Relaxed surfaces of CuAlS2 (P-42c)

Miller indices refer to the conventional cell with roughly a = 5.3 Å, c = 10.5 Å. A slab's termination, or an adsorbate's site, needn't be the most stable one. Unless it was free, the lattice is the bulk crystal's, which may come from another functional.

A (110) slab (12 Al, 12 Cu and 24 S atoms), relaxed in r2SCAN with the first 16 atoms held:
48
Lattice="7.4828 0 0 0 10.4785 0 0 0 23.5291" pbc="T T F"
Cu 0 0 10.837
Al 3.741 0 10.837
S 5.602 3.933 10.811
Cu 0 5.239 10.837
Al 3.741 5.239 10.837
S 1.881 9.172 10.811
S 1.881 3.933 10.863
S 5.602 9.172 10.863
S 0.026 1.306 12.718
S 3.716 1.306 12.698
Al 1.871 2.62 12.708
Cu 5.612 2.62 12.708
S 3.767 6.546 12.698
S 7.457 6.546 12.718
Cu 1.871 7.859 12.708
Al 5.612 7.859 12.708
S 1.874 3.903 6.75
S 5.609 9.142 6.75
S 5.66 3.897 7.118
S 1.823 9.136 7.118
Cu 3.657 4.854 7.605
Cu 3.826 10.093 7.605
Al 0.145 4.793 7.681
Al 7.338 10.033 7.681
Cu 1.832 2.87 8.779
Cu 5.651 8.109 8.779
Al 5.542 2.612 8.945
Al 1.941 7.851 8.945
S 3.677 1.345 9.004
S 7.457 1.376 8.983
S 0.026 6.616 8.983
S 3.806 6.584 9.004
S 1.861 3.988 14.512
S 5.622 9.227 14.512
S 5.509 3.987 14.594
Al 7.423 5.205 14.584
S 1.974 9.227 14.594
Al 0.06 10.445 14.584
Cu 3.829 0.257 14.793
Cu 3.654 5.496 14.793
Al 5.483 2.153 15.877
Cu 1.883 2.256 15.932
Al 2 7.393 15.877
Cu 5.6 7.496 15.932
S 7.419 1.213 16.441
S 0.064 6.452 16.441
S 3.705 1.342 16.779
S 3.778 6.581 16.779

A (101) slab (24 Al, 24 Cu and 48 S atoms), relaxed in r2SCAN:
96
Lattice="10.5823 0 0 0 11.7386 0 0 0 28.3095" pbc="T T F"
S 9.023 11.026 7.44
S 3.929 11.194 7.424
S 1.082 5.095 7.644
S 6.58 5.189 7.697
Cu 10.524 0.673 7.935
Cu 2.589 6.564 7.962
Cu 5.088 9.828 8.615
S 6.625 1.626 8.693
Cu 10.299 9.681 8.674
S 1.573 1.665 8.841
S 9.209 7.661 8.79
Al 7.495 3.613 8.869
S 4.116 7.714 8.895
Al 2.192 3.761 9.045
Al 2.961 11.578 9.282
Al 8.019 11.687 9.303
Al 5.385 5.899 9.398
Al 10.452 5.957 9.405
S 1.46 9.961 10.006
S 4.114 4.092 10.079
S 9.339 4.063 10.06
S 6.721 9.958 10.069
Cu 0.123 2.278 10.507
Cu 5.451 2.256 10.523
Al 2.677 8.181 10.633
Al 7.994 8.173 10.6
S 1.3 6.416 11.14
S 4.019 0.564 11.197
S 9.268 0.563 11.157
S 6.637 6.438 11.213
Cu 2.601 4.597 11.713
Cu 0.035 10.515 11.728
Cu 7.937 4.632 11.788
Cu 5.319 10.51 11.799
S 1.321 2.822 12.428
S 6.632 2.842 12.412
S 3.982 8.723 12.408
S 9.285 8.737 12.394
Al 2.695 1.069 12.951
Al 7.981 1.083 12.951
Cu 0.031 6.967 12.975
Cu 5.312 6.956 13.005
S 3.968 5.189 13.569
S 9.291 5.2 13.591
S 1.375 11.065 13.555
S 6.68 11.073 13.586
Al 5.29 3.439 14.137
Al 7.972 9.301 14.148
Al 10.581 3.437 14.172
Al 2.681 9.313 14.162
S 4 1.675 14.718
S 9.259 1.686 14.741
S 1.388 7.541 14.724
S 6.667 7.549 14.754
Cu 5.322 11.647 15.335
Cu 0.021 11.658 15.305
Al 2.69 5.792 15.359
Al 7.986 5.806 15.359
S 1.341 4.034 15.898
S 6.612 4.054 15.881
S 3.994 9.877 15.915
S 9.273 9.891 15.901
Cu 2.646 2.243 16.522
Cu 0.028 8.104 16.511
Cu 7.892 2.279 16.596
Cu 5.326 8.099 16.581
S 1.346 0.438 17.096
S 9.31 6.312 17.113
S 6.591 0.46 17.169
S 3.976 6.312 17.153
Al 2.702 10.441 17.709
Al 7.969 10.433 17.676
Cu 0.159 4.619 17.787
Cu 5.415 4.597 17.803
S 4.048 2.812 18.25
S 9.405 2.784 18.231
S 1.43 8.656 18.24
S 6.751 8.653 18.304
Al 5.161 0.918 18.905
Al 0.094 0.977 18.912
Al 2.727 6.927 19.006
Al 8.252 7.036 19.028
Al 7.483 3.114 19.264
Al 2.204 3.263 19.441
S 9.408 10.9 19.414
S 6.864 5.21 19.468
S 3.918 10.953 19.519
S 1.334 5.249 19.617
Cu 5.008 8.933 19.636
Cu 10.379 8.786 19.695
Cu 7.88 0.312 20.348
Cu 5.233 6.203 20.375
S 1.289 1.686 20.613
S 6.373 1.78 20.665
S 9.22 7.42 20.885
S 3.732 7.588 20.87

A (102) slab (12 Al, 12 Cu and 24 S atoms), relaxed in r2SCAN with the first 16 atoms held:
48
Lattice="5.2912 0 0 0 14.8924 0 0 0 23.4827" pbc="T T F"
Al 2.646 1.733 10.808
S 1.348 3.6 10.798
Al 2.646 5.456 10.808
S 1.348 7.312 10.819
Al 2.646 9.179 10.808
S 1.311 11.02 10.824
Cu 2.646 12.902 10.808
S 1.311 14.784 10.793
S 3.98 9.176 12.65
S 3.943 1.704 12.675
Cu 0 3.576 12.67
S 3.943 5.448 12.664
Cu 0 7.299 12.67
Al 0 11.022 12.67
S 3.98 12.868 12.69
Cu 0 14.746 12.67
S 1.249 3.607 6.694
S 1.267 7.283 6.752
S 1.41 11.049 6.787
S 1.254 14.693 7.1
Cu 2.223 1.818 7.568
Al 2.109 5.374 7.596
Al 1.971 9.123 7.8
Al 2.19 12.838 7.873
Cu 0.286 3.665 8.754
Cu 0.178 7.389 8.813
Cu 0.254 10.965 8.788
S 3.928 5.484 8.92
S 3.915 9.198 8.916
S 3.997 1.813 8.957
S 4.107 12.861 8.984
Al 5.271 14.856 8.955
S 1.375 3.517 14.499
S 1.388 7.303 14.503
S 1.377 10.977 14.456
S 1.379 14.724 14.486
Al 2.621 5.371 14.555
Al 2.698 12.868 14.649
Al 2.728 1.656 14.656
Cu 2.856 9.133 14.735
Cu 4.905 3.516 15.85
Al 4.876 7.403 15.83
Cu 4.93 11.043 15.873
Cu 4.9 14.659 15.882
S 3.927 5.472 16.365
S 3.905 1.675 16.489
S 3.813 12.837 16.521
S 4.022 9.175 16.674

A (211) slab (20 Al, 20 Cu and 40 S atoms), relaxed in r2SCAN with the first 32 atoms held:
80
Lattice="11.7386 0 0 4.77 10.8273 0 0 0 25.3926" pbc="T T F"
Al 10.546 1.818 10.532
Cu 7.062 7.232 10.532
S 9.981 4.005 10.795
S 6.503 9.436 10.801
Al 7.015 0.788 11.109
Al 3.531 6.202 11.109
S 6.434 2.96 11.38
S 14.682 8.37 11.398
Cu 11.739 5.171 11.686
Al 8.254 10.585 11.686
S 2.903 1.934 11.996
S 11.164 7.365 12.002
Cu 8.208 4.141 12.263
Cu 4.723 9.555 12.263
S 11.127 0.946 12.55
S 7.637 6.355 12.568
Cu 4.677 3.111 12.84
Al 12.931 8.525 12.84
S 4.118 5.316 13.109
S 12.366 10.712 13.103
Al 1.146 2.081 13.417
Al 9.4 7.495 13.417
S 12.297 4.249 13.706
S 8.819 9.666 13.688
Cu 9.354 1.051 13.994
Al 5.869 6.464 13.994
S 8.779 3.245 14.311
S 5.288 8.641 14.305
Cu 5.823 0.021 14.572
Cu 14.077 5.434 14.572
S 5.252 2.235 14.876
S 13.512 7.652 14.858
S 11.072 5.054 7.303
S 7.739 10.173 7.402
S 4.191 9.315 7.671
S 7.527 3.979 7.753
Al 7.464 8 7.843
Cu 11.751 3.138 7.881
S 4.115 2.839 8.205
S 12.448 8.318 8.232
Cu 5.152 7.502 8.29
Cu 8.214 2.088 8.446
Cu 4.284 0.712 8.657
Al 12.354 6.248 8.746
Al 5.894 10.284 8.708
Al 9.328 4.876 8.774
S 12.369 1.621 9.202
S 8.972 7.068 9.216
Cu 14.349 9.085 9.238
Al 5.802 3.714 9.286
S 8.847 0.516 9.736
S 5.315 5.922 9.774
Cu 2.581 2.782 9.861
Cu 10.894 8.204 9.864
S 13.543 5.028 10.214
S 10.064 10.407 10.285
Al 10.535 4.364 15.169
S 1.758 1.123 15.373
S 10.058 6.581 15.375
Cu 7.167 9.644 15.377
Al 7.023 3.353 15.784
Al 15.317 8.661 15.863
S 9.963 0.079 16.031
S 6.448 5.545 15.994
Al 3.476 2.299 16.345
Cu 11.553 1.639 16.363
Cu 8.123 7.022 16.366
Cu 11.878 7.448 16.52
S 2.963 4.491 16.61
S 11.152 9.76 16.607
Al 7.922 0.525 16.796
Cu 4.507 6.072 16.988
S 11.062 3.635 17.219
Al 9.095 10.281 17.424
Al 12.729 5.1 17.503
S 7.525 8.809 17.459
S 7.618 2.448 17.706
S 4.003 7.952 17.864
S 3.975 1.409 18.28
S 12.483 6.909 18.571

A (110) slab (24 Al, 24 Cu and 48 S atoms), relaxed in r2SCAN:
96
Lattice="7.4828 0 0 0 20.9569 0 0 0 25.3839" pbc="T T F"
S 0.095 1.448 6.705
S 7.394 6.619 6.757
S 3.84 1.271 7.13
S 3.657 6.397 7.09
Cu 1.902 2.29 7.622
Cu 5.558 7.468 7.614
Al 5.795 2.098 7.697
Al 1.726 7.283 7.693
S 5.573 14.503 8.548
Cu 7.482 0.189 8.604
Cu 0.128 5.455 8.704
S 1.812 9.315 8.72
S 1.795 19.682 8.765
Al 3.621 20.857 8.926
S 5.761 3.995 8.959
Al 3.84 5.164 8.965
S 5.517 9.187 9.041
S 1.875 14.508 8.958
S 5.615 19.754 8.954
S 1.913 3.998 9.071
Cu 7.34 15.457 9.444
Cu 7.439 10.212 9.482
Al 3.854 15.422 9.483
Al 3.595 9.959 9.947
Cu 5.587 13.5 10.579
Cu 1.967 8.024 10.747
Al 5.639 18.475 10.739
Cu 1.829 18.574 10.686
S 0.06 1.346 10.799
Cu 5.624 2.632 10.827
S 0.081 6.579 10.803
S 3.808 6.582 10.82
S 3.693 12.015 10.759
Al 1.759 13.24 10.786
S 3.74 17.211 10.808
S 3.743 1.31 10.864
Al 1.917 2.619 10.881
Al 5.707 7.828 10.877
S 7.395 11.926 10.858
S 7.477 17.154 10.887
Cu 3.738 10.544 12.531
Cu 3.693 15.807 12.608
Al 0.056 0.109 12.658
S 1.914 3.992 12.709
S 5.673 4.012 12.703
Al 0.067 5.303 12.709
S 5.601 9.212 12.662
S 1.812 9.264 12.686
Al 7.427 10.587 12.726
S 1.81 14.49 12.681
S 5.569 14.471 12.675
Al 7.416 15.781 12.674
S 1.882 19.69 12.722
S 5.671 19.742 12.697
Cu 3.79 5.328 12.776
Cu 3.745 0.066 12.852
S 0.088 1.447 14.526
S 0.006 6.676 14.496
S 3.739 11.788 14.52
Al 5.565 13.098 14.503
Al 1.776 18.306 14.506
S 3.79 1.537 14.625
Al 5.724 2.762 14.598
S 3.743 6.732 14.575
Al 1.844 7.996 14.645
S 7.423 11.825 14.585
Cu 1.859 13.111 14.556
S 3.675 17.061 14.564
S 7.402 17.057 14.581
Cu 5.516 18.503 14.637
Cu 5.654 8.095 14.698
Cu 1.896 3.022 14.805
Al 3.888 20.437 15.437
Al 3.628 4.943 15.9
Cu 0.143 4.979 15.94
Cu 0.044 20.69 15.902
S 5.569 14.476 16.313
S 1.966 19.665 16.343
S 5.608 4.03 16.426
S 1.868 9.276 16.43
S 1.721 14.474 16.425
Al 3.642 15.642 16.419
Al 3.862 10.379 16.458
S 5.687 9.204 16.619
Cu 7.355 15.934 16.68
S 5.671 19.793 16.664
S 1.91 4.024 16.836
Cu 0.001 10.667 16.78
Al 1.688 12.576 17.686
Al 5.757 17.762 17.691
Cu 5.581 12.769 17.762
Cu 1.925 17.946 17.77
S 3.643 11.75 18.254
S 3.826 16.875 18.294
S 0.089 17.098 18.627
S 7.388 11.926 18.679

A (102) slab (24 Al, 24 Cu and 48 S atoms), relaxed in r2SCAN:
96
Lattice="10.5823 0 0 0 14.8924 0 0 0 25.3394" pbc="T T F"
S 1.391 3.514 6.713
S 1.339 7.234 6.813
S 1.486 10.922 6.765
S 1.285 14.696 7.045
Cu 2.281 1.727 7.594
Al 1.952 5.318 7.74
Al 1.842 9.071 7.916
Al 1.93 12.776 7.895
Cu 0.195 3.7 8.683
S 4.085 12.865 8.713
S 9.33 1.805 8.834
S 9.414 5.52 8.841
S 9.385 9.281 8.823
Cu 0.238 11.102 8.799
S 9.444 12.901 8.805
Cu 0.134 7.425 8.878
Al 10.519 14.811 8.87
S 3.859 5.419 9.039
S 3.838 9.122 9.027
S 3.949 1.706 9.067
Cu 4.958 10.99 9.468
Cu 4.99 3.584 9.594
Cu 4.989 7.277 9.553
Al 4.768 14.683 9.837
Al 8.208 5.477 10.64
Al 8.179 9.184 10.647
Cu 8.181 12.807 10.642
Al 8.087 1.756 10.657
Cu 2.832 12.987 10.748
S 6.822 14.704 10.667
S 1.303 3.648 10.837
S 6.822 3.638 10.786
S 6.837 7.315 10.76
S 1.475 11.029 10.847
S 6.735 10.995 10.792
S 1.362 14.786 10.773
Al 2.568 1.803 10.898
S 1.377 7.32 10.949
Al 2.663 5.446 10.981
Al 2.736 9.141 11.011
Cu 5.342 14.741 12.42
S 9.326 1.684 12.587
Cu 5.337 3.568 12.559
Cu 5.456 7.281 12.591
S 9.381 9.226 12.648
S 9.42 12.893 12.585
S 3.996 1.697 12.657
S 9.287 5.455 12.682
Al 5.434 10.982 12.656
Al 0.142 11.063 12.683
S 4.09 12.819 12.692
Cu 0.164 14.764 12.749
Cu 0.046 3.584 12.781
S 4.035 5.468 12.752
S 4.129 9.152 12.754
Cu 0.051 7.304 12.92
Al 8.027 12.904 14.329
Al 7.954 1.706 14.359
Al 7.859 5.35 14.441
S 6.668 14.725 14.391
S 6.595 3.505 14.502
S 1.443 11.05 14.547
S 6.766 11.016 14.492
S 1.531 3.514 14.554
S 6.653 7.258 14.566
Cu 8.123 9.058 14.591
S 1.546 14.73 14.579
Al 2.917 1.675 14.699
Al 2.795 5.396 14.682
S 1.531 7.341 14.672
Cu 2.89 9.238 14.697
Al 2.888 12.861 14.692
Al 10.06 7.362 15.503
Cu 10.281 3.568 15.745
Cu 10.28 14.767 15.786
Cu 10.25 11.055 15.871
S 9.15 1.734 16.3
S 9.241 5.447 16.272
S 9.129 12.922 16.313
S 4.123 1.633 16.498
S 4.039 5.348 16.506
Al 5.228 7.234 16.47
S 4.152 9.144 16.534
Cu 5.529 10.943 16.54
S 4.094 12.763 16.516
Cu 5.425 14.62 16.461
S 9.376 9.18 16.626
Cu 5.486 3.452 16.656
Al 7.221 9.269 17.444
Al 7.133 12.973 17.423
Al 7.243 1.834 17.599
Cu 7.572 5.426 17.746
S 6.576 7.349 18.295
S 6.631 14.811 18.526
S 6.682 3.639 18.626
S 6.778 11.122 18.575
